Tetragonal Ti4Mo3 from first principles

This crystal was built from V4W3 (I4/mmm; itself a constructed crystal) by replacing W by Mo, then replacing V by Ti.

Method
r2SCAN: meta-GGA DFT (VASP), gave the structure
PBEsol: plane-wave DFT (VASP), relaxed for itself
PET-OMat-S: machine-learned potential, relaxed for itself
N12: plane-wave DFT (VASP), relaxed for itself

Computing times, on virtual CPUs of a shared AMD EPYC server
Method | k-points | One run
r2SCAN (VASP) | 12×12×12 | 4.2 min on 8 CPUs
PBEsol (VASP) | 12×12×12 | 3.4 min on 4 CPUs
N12 (VASP) | 12×12×12 | 3 min on 6 CPUs
PET-OMat-S | n/a | under 1 s on 1 CPU
One run is the wall time to compute the 7-atom cell from scratch, at fixed geometry with those k-points, plus any analysis of its bands, orbitals and charges, which differs between methods.

N12 is a nonseparable gradient functional of the Minnesota family, fitted to molecules and solids. The density of states is a broadened average over interpolated bands, and can be 20% or more from the value at the Fermi level itself.

Properties
Method | Formation energy (eV/atom) | Volume per atom (Å³) | Density of states at E_F (states/eV per atom)
r2SCAN | −0.057 | 16.30 | 1.37
PBEsol | −0.072 | 15.75 | 1.45
PET-OMat-S | −0.065 | 16.37 | n/a
N12 | −0.066 | 15.88 | 1.51

It has no band gap in r2SCAN, and the states at the Fermi level are mainly Ti d and Mo d.

Stability
At 0 K, PET-OMat-S finds it unstable against strain.

Structure
The crystal is tetragonal (I4/mmm). Its primitive cell in POSCAR format:
Ti4Mo3
1.0
-2.2445 0 2.2445
-2.2445 0 -2.2445
0 -11.3238 2.2445
Ti Mo
4 3
Direct
0.1468 0.8532 0.7064
0.8532 0.1468 0.2936
0.4351 0.5649 0.1298
0.5649 0.4351 0.8702
0 0 0
0.2833 0.7167 0.4335
0.7167 0.2833 0.5665